Relaxed structures: Sn on InGaAs2(110)

The contact is strained to fit the semiconductor's face, in one or more orientations, and the learned potential PET-MAD chose the terminations. DFT then relaxed each cell, with the semiconductor's middle held.

A periodic cell with two interfaces (As49Ga22In24Sn47), relaxed in r2SCAN:
142
Lattice="0 5.9201 0 -16.6166 0 0 -0.1218 2.5549 39.1756" pbc="T T T"
As -14.539 1.363 1.038
As -10.385 1.363 1.038
As -6.231 1.363 1.038
As -2.077 1.363 1.038
Ga -16.617 5.92 1.038
Ga -12.462 5.92 1.038
Ga -8.308 5.92 1.038
Ga -4.154 5.92 1.038
In -14.54 2.96 3.116
In -10.385 2.96 3.116
In -6.231 2.96 3.116
In -2.077 2.96 3.116
As -16.617 4.557 3.116
As -12.462 4.557 3.116
As -8.308 4.557 3.116
As -4.154 4.557 3.116
As -14.54 1.363 5.193
As -10.385 1.363 5.193
As -6.231 1.363 5.193
As -2.077 1.363 5.193
Ga -16.617 5.92 5.193
Ga -12.462 5.92 5.193
Ga -8.308 5.92 5.193
Ga -4.154 5.92 5.193
As -12.458 4.531 7.229
As -0.026 4.539 7.241
In -10.374 2.947 7.294
In -6.228 2.933 7.32
In -2.101 2.937 7.31
In -14.553 2.966 7.26
As -8.299 4.546 7.252
As -4.165 4.559 7.278
As -14.551 1.316 9.29
Ga -16.643 5.908 9.291
Ga -12.454 5.92 9.257
Ga -8.315 5.914 9.304
Ga -4.164 5.937 9.344
As -10.388 1.35 9.385
As -2.083 1.37 9.431
As -6.248 1.372 9.456
As -16.607 4.487 11.305
As -12.445 4.509 11.27
As -8.379 4.484 11.319
In -14.502 2.902 11.353
As -4.139 4.528 11.378
In -10.439 2.83 11.575
In -2.082 2.884 11.621
In -6.246 2.968 11.601
As -14.481 1.497 13.571
Sn -16.589 5.838 13.595
Sn -8.448 5.847 13.568
Sn -12.604 5.548 13.715
Sn -4.051 5.692 13.783
Sn -6.205 1.597 14.128
Sn -10.617 1.705 14.216
Sn -2.035 1.774 14.249
Sn -13.254 3.144 15.451
Sn -4.193 3.459 15.62
Sn -8.722 3.776 15.551
Sn -16.115 4.382 16.044
Sn -7.165 1.395 16.952
Sn -0.07 1.621 16.972
Sn -2.21 5.083 17.181
Sn -13.9 6.092 17.332
Sn -10.184 1.392 17.359
Sn -11.009 4.449 17.36
Sn -6.359 4.437 17.566
Sn -2.779 1.982 18.096
Sn -8.75 4.61 19.347
Sn -5.48 1.677 19.386
Sn -15.088 4.605 19.619
Sn -15.209 1.713 19.724
Sn -12.165 1.707 19.766
Sn -1.385 4.622 19.898
Sn -8.514 1.606 20.174
Sn -5.21 4.643 20.436
Sn -11.696 4.669 20.42
Sn -1.914 1.663 20.965
Sn -10.392 1.489 22.395
Sn -2.873 4.698 22.409
Sn -14.124 4.908 22.404
Sn -6.953 1.678 22.702
Sn -7.103 4.589 22.682
Sn -16.21 1.707 22.756
Sn -13.292 1.976 22.859
Sn -10.002 4.377 22.866
Sn -3.991 1.845 22.989
Sn -16.688 4.666 23.711
Sn -6.105 5.343 25.355
Sn -8.294 7.215 25.361
Sn -10.552 5.419 25.451
Sn -3.352 6.35 25.549
Sn -12.848 7.088 25.588
Sn -15.412 5.906 25.99
As -2.119 4.124 27.332
Sn -0.09 2.261 27.59
Sn -4.159 2.399 27.57
As -6.341 3.954 27.629
Ga -8.416 2.587 27.684
Ga -12.568 2.681 27.725
As -10.469 4.002 27.698
As -14.695 4.019 27.751
In -2.173 5.356 29.695
In -6.33 5.542 29.76
In -10.508 5.602 29.789
As -12.598 7.195 29.807
As -8.404 7.167 29.789
In -14.646 5.534 29.897
As -4.198 7.059 29.911
As -0.158 7.038 29.981
Ga -12.556 2.564 31.915
Ga -8.417 2.571 31.897
Ga -4.267 2.563 31.933
As -14.645 3.899 31.93
As -6.342 3.937 31.864
As -2.202 3.918 31.891
As -10.494 3.956 31.864
Ga -0.132 2.575 31.952
In -14.661 5.515 33.983
In -10.507 5.515 33.983
In -6.353 5.515 33.983
In -2.199 5.515 33.983
As -12.584 7.112 33.983
As -8.43 7.112 33.983
As -4.276 7.112 33.983
As -0.122 7.112 33.983
Ga -12.584 2.555 36.06
Ga -8.43 2.555 36.06
Ga -4.276 2.555 36.06
Ga -0.122 2.555 36.06
As -14.661 3.918 36.06
As -10.507 3.918 36.06
As -6.353 3.918 36.06
As -2.199 3.918 36.06
In -14.661 5.515 38.137
In -10.507 5.515 38.137
In -6.353 5.515 38.137
In -2.199 5.515 38.137
As -12.584 7.112 38.137
As -8.43 7.112 38.137
As -4.276 7.112 38.137
As -0.122 7.112 38.137

A periodic cell with two interfaces (As39Ga18In20Sn36), relaxed in r2SCAN:
113
Lattice="0 5.9201 0 -12.4624 0 0 3.381 1.4012 41.8501" pbc="T T T"
As -10.385 1.363 1.038
As -6.231 1.363 1.038
As -2.077 1.363 1.038
Ga -8.308 5.92 1.038
Ga -4.154 5.92 1.038
Ga 0 5.92 1.038
In -10.385 2.96 3.116
In -6.231 2.96 3.116
In -2.077 2.96 3.116
As -8.308 4.557 3.116
As -4.154 4.557 3.116
As 0 4.557 3.116
As -10.385 1.363 5.193
As -6.231 1.363 5.193
As -2.077 1.363 5.193
Ga -8.308 5.92 5.193
Ga -4.154 5.92 5.193
Ga 0 5.92 5.193
In -2.075 2.995 7.241
In -10.368 2.94 7.289
In -6.222 2.94 7.302
As -8.296 4.547 7.262
As -4.159 4.567 7.271
As 0.02 4.552 7.255
As -2.054 1.374 9.306
Ga -8.279 5.905 9.332
Ga -4.147 5.931 9.343
Ga 0.019 5.909 9.322
As -10.367 1.342 9.374
As -6.218 1.358 9.413
As -8.284 4.483 11.346
Sn -1.973 2.9 11.45
In -10.464 2.988 11.42
As -4.11 4.446 11.36
As -0.02 4.669 11.447
In -6.208 2.838 11.609
Sn -8.389 5.762 13.678
Sn -1.84 1.469 13.883
Sn -10.405 1.783 13.921
Sn -3.882 5.435 13.858
Sn -6.027 1.318 13.995
Sn 0.254 5.509 14.275
Sn -9.115 3.732 15.526
Sn -3.008 3.262 15.771
Sn -6.604 2.718 16.401
Sn 0.415 1.595 16.998
Sn -0.775 4.57 17.178
Sn -2.832 0.851 17.647
Sn -5.229 4.95 17.655
Sn -10.032 5.424 17.693
Sn -7.415 0.778 18.322
Sn 0.52 1.414 19.984
Sn -1.619 4.302 20.284
Sn 1.448 4.32 20.328
Sn -4.694 4.008 20.354
Sn -2.495 1.38 20.525
Sn -5.532 1.134 20.627
Sn -8.993 1.285 20.972
Sn -7.893 4.185 21.107
Sn -4.041 4.151 23.238
Sn -0.992 4.172 23.179
Sn -6.898 1.471 23.344
Sn -10.282 4.139 23.256
Sn -3.715 1.177 23.675
Sn -10.229 1.121 23.896
Sn -0.7 1.223 23.929
Sn -6.938 4.555 23.878
Sn -6.996 2.817 26.129
Sn -4.228 1.942 26.481
Sn -9.707 1.972 26.597
Sn -0.745 2.09 26.691
In -2.848 4.105 28.143
In 1.303 4.125 28.174
In -6.976 4.619 28.296
As -0.774 5.857 28.301
As -9.228 5.982 28.41
As -4.746 6.006 28.384
As -6.992 2.818 30.323
Ga -0.771 1.292 30.422
As 1.264 2.745 30.431
As -2.794 2.758 30.426
Ga -9.099 1.434 30.47
Ga -4.882 1.437 30.46
In -6.997 4.35 32.46
In -2.843 4.377 32.483
In 1.306 4.379 32.482
As -9.063 5.963 32.518
As -4.932 5.965 32.51
As -0.769 5.955 32.544
Ga -9.074 1.405 34.587
Ga -4.927 1.404 34.584
Ga -0.77 1.421 34.591
As -7 2.772 34.567
As -2.854 2.773 34.57
As 1.315 2.774 34.569
In -7.004 4.361 36.657
In -2.85 4.361 36.657
In 1.304 4.361 36.657
As -9.081 5.959 36.657
As -4.927 5.959 36.657
As -0.773 5.959 36.657
Ga -9.081 1.401 38.735
Ga -4.927 1.401 38.735
Ga -0.773 1.401 38.735
As -7.004 2.764 38.735
As -2.85 2.764 38.735
As 1.304 2.764 38.735
In -7.004 4.361 40.812
In -2.85 4.361 40.812
In 1.304 4.361 40.812
As -9.081 5.959 40.812
As -4.927 5.959 40.812
As -0.773 5.959 40.812

A periodic cell with two interfaces (As39Ga18In18Sn36), relaxed in r2SCAN:
111
Lattice="0 5.9201 0 -12.4624 0 0 1.4332 1.9872 40.946" pbc="T T T"
As -10.385 1.363 1.038
As -6.231 1.363 1.038
As -2.077 1.363 1.038
Ga -8.308 5.92 1.038
Ga -4.154 5.92 1.038
Ga 0 5.92 1.038
In -10.385 2.96 3.116
In -6.231 2.96 3.116
In -2.077 2.96 3.116
As -8.308 4.557 3.116
As -4.154 4.557 3.116
As 0 4.557 3.116
As -10.385 1.363 5.193
As -6.231 1.363 5.193
As -2.077 1.363 5.193
Ga -8.308 5.92 5.193
Ga -4.154 5.92 5.193
Ga 0 5.92 5.193
In -2.1 3.015 7.217
As 0.037 4.516 7.205
In -10.344 2.909 7.328
In -6.25 2.921 7.322
As -8.304 4.566 7.298
As -4.197 4.557 7.264
As -2.08 1.345 9.226
Ga 0.003 5.921 9.201
Ga -8.34 5.91 9.4
Ga -4.129 5.857 9.369
As -6.22 1.339 9.469
As -10.409 1.391 9.488
As -0.116 4.641 11.274
As -4.025 4.346 11.416
Sn -1.905 2.703 11.467
As -8.294 4.496 11.458
Sn -6.215 2.836 11.692
In -10.483 2.999 11.685
Sn -0.886 6.431 13.176
Sn -3.587 5.555 13.842
Sn -8.5 5.66 13.948
Sn -5.997 1.258 14.13
Sn -10.779 1.587 14.149
Sn -2.916 4.534 16.491
Sn -9.047 4.541 16.608
Sn 0.423 1.802 16.855
Sn -2.616 1.631 16.997
Sn -5.753 1.848 16.966
Sn 0.216 4.736 17.041
Sn -8.762 1.644 17.089
Sn -5.867 4.764 17.266
Sn -10.554 1.736 19.607
Sn -4.288 1.727 19.74
Sn -10.443 4.702 19.668
Sn -1.264 1.72 19.795
Sn -1.156 4.689 19.844
Sn -7.45 1.75 19.859
Sn -7.382 4.71 19.906
Sn -4.177 4.688 19.921
Sn 0.389 4.643 22.398
Sn -9.024 1.837 22.473
Sn -5.759 4.641 22.529
Sn -9.02 4.847 22.667
Sn -5.827 1.683 22.849
Sn -2.749 1.715 22.759
Sn 0.354 1.681 22.879
Sn -2.717 4.7 22.887
Sn -8.967 3.476 25.203
Sn -6.306 2.443 25.62
Sn 0.803 2.511 25.64
Sn -2.636 2.683 25.617
Sn -4.735 4.621 27.173
In -0.637 4.677 27.221
In -8.947 5.229 27.339
As -2.705 6.468 27.349
As -6.666 6.532 27.544
As -11.205 6.57 27.524
As -8.948 3.403 29.387
Ga -2.694 1.892 29.496
As -4.738 3.354 29.516
As -0.677 3.351 29.519
Ga -11.057 2.02 29.571
Ga -6.84 2.029 29.575
In -8.947 4.92 31.532
In -4.786 4.987 31.579
In -0.642 4.966 31.575
As -11.009 6.545 31.616
As -6.887 6.554 31.618
As -2.71 6.555 31.629
Ga -11.019 1.99 33.679
Ga -6.879 1.996 33.684
Ga -2.716 2.013 33.684
As -8.949 3.363 33.661
As -4.802 3.364 33.658
As -0.632 3.362 33.666
In -8.952 4.947 35.753
In -4.798 4.947 35.753
In -0.644 4.947 35.753
As -11.029 6.545 35.753
As -6.875 6.545 35.753
As -2.721 6.545 35.753
Ga -11.029 1.987 37.83
Ga -6.875 1.987 37.83
Ga -2.721 1.987 37.83
As -8.952 3.35 37.83
As -4.798 3.35 37.83
As -0.644 3.35 37.83
In -8.952 4.947 39.908
In -4.798 4.947 39.908
In -0.644 4.947 39.908
As -11.029 6.545 39.908
As -6.875 6.545 39.908
As -2.721 6.545 39.908

A periodic cell with two interfaces (As48Ga23In22Sn64), relaxed in r2SCAN:
157
Lattice="8.3083 0 0 0 11.8402 0 3.2071 0.6588 43.262" pbc="T T T"
As 2.077 1.363 1.038
As 6.231 1.363 1.038
Ga 4.154 5.92 1.038
Ga 8.308 5.92 1.038
As 2.077 7.283 1.038
As 6.231 7.283 1.038
Ga 4.154 11.84 1.038
Ga 8.308 11.84 1.038
In 2.077 2.96 3.116
In 6.231 2.96 3.116
As 4.154 4.557 3.116
As 8.308 4.557 3.116
In 2.077 8.88 3.116
In 6.231 8.88 3.116
As 4.154 10.478 3.116
As 8.308 10.478 3.116
As 2.077 1.363 5.193
As 6.231 1.363 5.193
Ga 4.154 5.92 5.193
Ga 8.308 5.92 5.193
As 2.077 7.283 5.193
As 6.231 7.283 5.193
Ga 4.154 11.84 5.193
Ga 8.308 11.84 5.193
As 4.145 4.524 7.23
As 8.311 4.523 7.234
As 4.156 10.462 7.245
As 8.303 10.462 7.233
In 2.077 2.905 7.323
In 6.226 2.922 7.313
In 2.076 8.883 7.285
In 6.229 8.872 7.294
Ga 4.17 5.903 9.261
Ga 8.274 5.918 9.258
Ga 4.167 11.777 9.33
Ga 8.306 11.792 9.303
As 2.085 1.295 9.427
As 6.231 1.315 9.414
As 2.073 7.267 9.368
As 6.216 7.296 9.395
As 4.129 4.549 11.28
As 8.311 4.521 11.256
As 4.237 10.25 11.33
As 8.206 10.239 11.253
In 2.073 2.945 11.502
In 6.208 2.975 11.48
Sn 2.064 8.735 11.594
Sn 6.23 8.39 11.873
Sn 4.357 6.015 13.537
Sn 8.198 5.887 13.55
Sn 8.224 11.515 13.592
Sn 4.159 11.447 13.736
Sn 2.067 1.451 13.87
Sn 6.167 1.529 13.876
Sn 2.025 7.856 14.399
Sn 2.176 4.706 15.129
Sn 6.276 4.745 15.456
Sn 8.207 9.559 15.675
Sn 5.901 7.812 16.036
Sn 3.736 9.741 16.002
Sn 1.802 1.572 16.742
Sn 6.679 1.767 16.674
Sn 8.545 5.84 17.308
Sn 4.069 5.344 17.541
Sn 6.098 10.882 17.733
Sn 1.546 10.673 17.846
Sn 4.223 2.445 18.288
Sn 2.338 7.61 18.527
Sn 8.56 3.214 18.584
Sn 6.632 7.617 18.83
Sn 3.846 11.483 19.689
Sn 7.784 11.513 20.187
Sn 6.373 2.586 20.498
Sn 4.363 8.655 20.528
Sn 5.5 5.477 20.561
Sn 8.661 8.649 20.686
Sn 2.399 2.861 20.768
Sn 9.822 5.699 20.759
Sn 9.908 0.429 22.205
Sn 5.129 0.579 22.348
Sn 6.344 9.685 22.498
Sn 7.489 6.515 22.57
Sn 8.261 3.626 22.689
Sn 3.539 6.512 22.716
Sn 2.419 9.498 22.7
Sn 4.238 3.609 23.093
Sn 7.571 0.806 24.024
Sn 8.458 9.625 24.597
Sn 3.225 1.132 24.775
Sn 9.518 6.769 24.895
Sn 5.44 7.148 24.989
Sn 4.268 9.913 25.018
Sn 10.061 3.773 25.129
Sn 6.412 3.727 25.357
Sn 6.433 11.218 26.482
Sn 3.867 5.146 26.672
Sn 10.193 11.041 26.769
Sn 8.537 1.838 26.883
Sn 7.519 6.31 26.98
Sn 2.991 8.038 27.143
Sn 5.029 1.786 27.236
Sn 7.389 9.025 28.056
Sn 9.57 3.126 29.325
Sn 4.813 9.047 29.272
Sn 3.326 11.473 29.361
Sn 3.223 5.126 29.529
Sn 5.364 3.342 29.612
Sn 7.553 5.072 29.586
Sn 9.119 10.068 30.046
As 5.233 7.975 31.699
Sn 7.541 12.131 31.67
Ga 3.275 0.678 31.837
As 5.399 1.958 31.844
As 9.534 2.075 31.786
Ga 3.167 6.615 31.784
Ga 7.343 6.612 31.75
As 9.396 8.032 31.78
In 5.263 9.529 33.849
In 5.32 3.663 33.875
In 9.409 3.683 33.876
As 3.205 5.236 33.87
As 7.355 5.3 33.883
As 3.209 11.145 33.909
In 9.482 9.487 33.961
As 7.39 11.052 34.08
Ga 3.211 0.664 35.986
Ga 7.36 0.704 36.038
As 5.278 2.051 35.963
As 9.443 2.05 35.952
Ga 3.231 6.553 35.986
Ga 7.355 6.587 35.999
As 9.462 7.903 36.023
As 5.281 7.951 35.962
In 5.284 3.619 38.069
In 9.438 3.619 38.069
As 3.207 5.216 38.069
As 7.361 5.216 38.069
In 5.284 9.539 38.069
In 9.438 9.539 38.069
As 3.207 11.136 38.069
As 7.361 11.136 38.069
Ga 3.207 0.659 40.146
Ga 7.361 0.659 40.146
As 5.284 2.021 40.146
As 9.438 2.021 40.146
Ga 3.207 6.579 40.146
Ga 7.361 6.579 40.146
As 5.284 7.942 40.146
As 9.438 7.942 40.146
In 5.284 3.619 42.224
In 9.438 3.619 42.224
As 3.207 5.216 42.224
As 7.361 5.216 42.224
In 5.284 9.539 42.224
In 9.438 9.539 42.224
As 3.207 11.136 42.224
As 7.361 11.136 42.224
